Relaxed surfaces of Pd4S (P-421c)

Miller indices refer to the conventional cell with roughly a = 5.2 Å, c = 5.6 Å. A slab's termination, or an adsorbate's site, needn't be the most stable one. Unless it was free, the lattice is the bulk crystal's, which may come from another functional.

A (102) slab (40 Pd and 10 S atoms), relaxed in r2SCAN with the first 18 atoms held:
50
Lattice="5.1504 0 0 0 11.7327 0 0 0 25.6141" pbc="T T F"
Pd 1.809 3.902 10.752
Pd 1.197 7.391 10.871
S 0 5.378 10.958
Pd 0.767 1.146 11.077
Pd 3.342 1.483 12.071
S 2.575 8.984 12.191
Pd 3.772 6.971 12.278
Pd 4.384 10.459 12.396
Pd 3.953 4.215 12.603
Pd 1.378 5.625 13.012
Pd 1.809 11.113 13.218
Pd 1.197 2.869 13.337
S 0 0.856 13.424
Pd 0.767 8.357 13.543
Pd 3.342 8.694 14.537
Pd 3.772 2.449 14.743
S 2.575 4.462 14.656
Pd 4.384 5.938 14.862
S 2.599 6.166 7.3
Pd 3.665 4.185 7.53
Pd 3.318 10.41 7.542
Pd 4.421 7.625 7.572
Pd 3.774 1.469 7.66
Pd 1.186 2.863 8.001
Pd 1.021 0.133 8.342
Pd 1.847 8.211 8.258
S 0.13 9.716 8.371
Pd 0.767 5.519 8.573
S 2.477 1.768 9.524
Pd 3.338 6.01 9.643
Pd 4.341 3.18 9.946
Pd 3.67 11.591 9.948
Pd 3.974 8.804 10.129
Pd 1.348 10.119 10.486
Pd 3.923 11.454 15.128
Pd 1.399 1.036 15.485
Pd 1.765 6.66 15.669
Pd 1.095 9.982 15.666
Pd 0.763 3.83 15.971
S 5.052 8.073 16.09
Pd 3.342 4.322 17.041
S 2.705 0.124 17.243
Pd 3.596 9.707 17.272
Pd 4.422 1.63 17.356
Pd 3.761 6.977 17.613
Pd 1.845 2.215 18.042
Pd 1.199 8.372 17.954
Pd 1.09 5.655 18.085
Pd 0.743 11.163 18.072
S 0.024 3.674 18.314

A (210) slab (40 Pd and 10 S atoms), relaxed in r2SCAN with the first 16 atoms held:
50
Lattice="5.617 0 0 0 11.5167 0 0 0 25.373" pbc="T T F"
Pd 0.887 0.424 10.664
Pd 1.921 6.02 10.745
Pd 3.696 1.001 10.857
Pd 4.73 5.828 11.323
S 0 2.303 11.747
Pd 4.73 10.296 12.17
Pd 3.696 3.605 12.636
Pd 1.921 10.103 12.748
Pd 0.887 4.183 12.829
S 2.808 5.758 12.898
Pd 1.921 1.414 13.049
Pd 0.887 7.334 12.968
Pd 3.696 7.911 13.16
Pd 4.73 1.221 13.626
S 0 9.213 14.05
Pd 4.73 5.689 14.474
S 5.609 0.033 7.301
Pd 4.676 8.141 7.839
Pd 3.797 1.373 8.043
Pd 0.985 1.865 8.225
S 2.816 3.446 8.292
Pd 1.934 7.658 8.255
Pd 0.952 4.871 8.35
Pd 1.756 10.51 8.411
Pd 3.763 5.591 8.514
Pd 4.584 10.497 9.064
S 0.051 6.776 9.305
Pd 4.718 3.381 9.861
Pd 3.552 8.237 10.438
Pd 1.933 3.187 10.472
Pd 0.708 8.713 10.519
S 2.724 10.375 10.583
Pd 3.729 10.479 14.842
Pd 1.907 5.64 15.079
Pd 0.92 11.186 15.068
S 2.81 1.069 15.211
Pd 0.483 2.945 15.279
Pd 3.311 3.259 15.305
Pd 1.827 8.465 15.456
Pd 4.624 8.129 15.954
S 0.043 4.843 16.538
Pd 4.621 0.88 16.68
Pd 1.767 1.202 17.238
Pd 3.737 5.911 17.302
Pd 0.281 10.087 17.412
Pd 0.921 6.756 17.508
S 2.841 8.048 17.543
Pd 3.06 10.287 17.494
Pd 1.859 3.944 17.569
Pd 4.578 3.295 17.787
